Relaxed surfaces of NiIr3Ge4 (Pm)

Miller indices refer to the conventional cell with roughly a = 5.5 Å, b = 3.5 Å, c = 6.3 Å, beta = 90.2°. A slab's termination, or an adsorbate's site, needn't be the most stable one. Unless it was free, the lattice is the bulk crystal's, which may come from another functional.

A (011) slab (16 Ge, 12 Ir and 4 Ni atoms), relaxed in r2SCAN with the first 12 atoms held:
32
Lattice="5.4879 0 0 -0.0129 7.1558 0 0 0 25.6004" pbc="T T F"
Ir 0.03 3.08 11.106
Ir 2.743 6.665 11.11
Ir 2.76 3.601 11.403
Ni -0.002 7.144 11.383
Ge 1.708 1.501 12.245
Ge 1.042 5.146 12.283
Ge 4.445 3.386 13.32
Ge 3.797 6.959 13.317
Ir 0.03 1.326 14.185
Ir 2.743 4.91 14.188
Ir 2.76 1.847 14.481
Ni -0.002 5.389 14.462
Ge 3.801 3.404 7.412
Ge 4.557 6.978 7.377
Ir 2.811 1.321 8.077
Ir 0.091 4.897 8.103
Ir 2.804 5.467 8.278
Ni 0.018 1.833 8.368
Ge 1.718 3.335 9.129
Ge 1.091 7.016 9.164
Ge 4.426 5.137 10.223
Ge 3.822 1.556 10.27
Ge 1.059 3.374 15.322
Ge 1.666 6.896 15.317
Ge 4.419 1.598 16.436
Ge 3.817 5.111 16.426
Ir 2.637 3.076 17.272
Ir 0.02 6.638 17.282
Ni 5.437 3.603 17.386
Ir 2.783 0.041 17.473
Ge 1.712 5.119 18.148
Ge 0.981 1.553 18.192

A (001) slab (12 Ge, 9 Ir and 3 Ni atoms), relaxed in r2SCAN with the first 12 atoms held:
24
Lattice="3.5435 0 0 0 5.4879 0 0 0 31.9551" pbc="T T F"
Ir 1.772 2.76 11.599
Ge 0 4.445 12.361
Ge 1.772 1.042 13.377
Ir 0 2.743 14.116
Ni 0 5.485 14.667
Ge 1.772 3.797 15.464
Ge 0 1.695 16.408
Ir 1.772 0.017 17.216
Ir 1.772 2.747 17.816
Ge 0 4.432 18.578
Ge 1.772 1.029 19.594
Ir 0 2.73 20.332
Ge 1.772 0.996 7.514
Ir 0 2.621 7.999
Ni 0 5.376 8.546
Ge 1.772 3.824 9.228
Ge 0 1.673 10.261
Ir 1.772 0.022 11.008
Ni 0 5.457 20.847
Ge 1.772 3.849 21.651
Ge 0 1.647 22.594
Ir 1.772 0.077 23.436
Ir 1.772 2.763 23.913
Ge 0 4.349 24.584

A (10-1) slab (12 Ge, 9 Ir and 3 Ni atoms), relaxed in r2SCAN with the first 10 atoms held:
24
Lattice="3.5435 0 0 0 8.284 0 0 0 25.7817" pbc="T T F"
Ge 0 2.421 10.385
Ge 1.772 0.281 11.278
Ge 1.772 5.178 11.966
Ir 1.772 2.734 12.09
Ir 0 6.886 12.067
Ir 1.772 0.48 13.743
Ni 0 4.66 13.76
Ge 0 2.232 13.884
Ge 0 7.078 14.503
Ge 1.772 4.938 15.397
Ge 1.772 4.234 7.243
Ge 1.772 0.664 7.831
Ir 0 2.404 7.975
Ir 1.772 6.562 8.195
Ni 0 0.072 9.635
Ir 1.772 4.114 9.667
Ge 0 5.923 9.733
Ge 1.772 1.557 16.067
Ir 0 3.291 16.152
Ir 1.772 7.377 16.265
Ni 0 0.882 17.526
Ir 1.772 4.918 17.858
Ge 0 6.748 17.931
Ge 0 3.159 18.586

A (111) slab (16 Ge, 12 Ir and 4 Ni atoms), relaxed in r2SCAN with the first 14 atoms held:
32
Lattice="6.5325 0 0 1.9113 6.8958 0 0 0 24.8258" pbc="T T F"
Ge 4.151 6.064 10.705
Ir 2.304 4.452 10.948
Ge 3.734 2.471 11.021
Ge 6.447 3.541 11.138
Ir 1.358 1.535 11.209
Ge 7.957 6.764 11.427
Ir 3.675 0.347 12.298
Ni 4.608 4.305 12.527
Ge 2.229 4.776 13.389
Ir 6.915 3.164 13.632
Ge 1.812 1.183 13.705
Ge 4.525 2.253 13.822
Ir 5.968 0.247 13.893
Ge 6.034 5.476 14.111
Ni 8.145 6.704 7.925
Ge 3.985 0.41 8.04
Ge 1.733 4.5 8.285
Ge 5.621 3.788 8.374
Ir 4.079 5.672 8.371
Ir 3.29 2.735 8.566
Ge 1.414 1.193 8.706
Ir 5.608 1.641 9.617
Ni 6.583 5.57 9.796
Ir 3.611 5.99 15.056
Ni 2.689 3.028 15.152
Ge 6.852 3.416 16.116
Ir 4.93 1.874 16.249
Ge 2.698 0.943 16.4
Ir 6.05 5.85 16.485
Ge 8.32 6.894 16.506
Ge 4.33 4.165 16.878
Ir 2.032 4.648 17.186
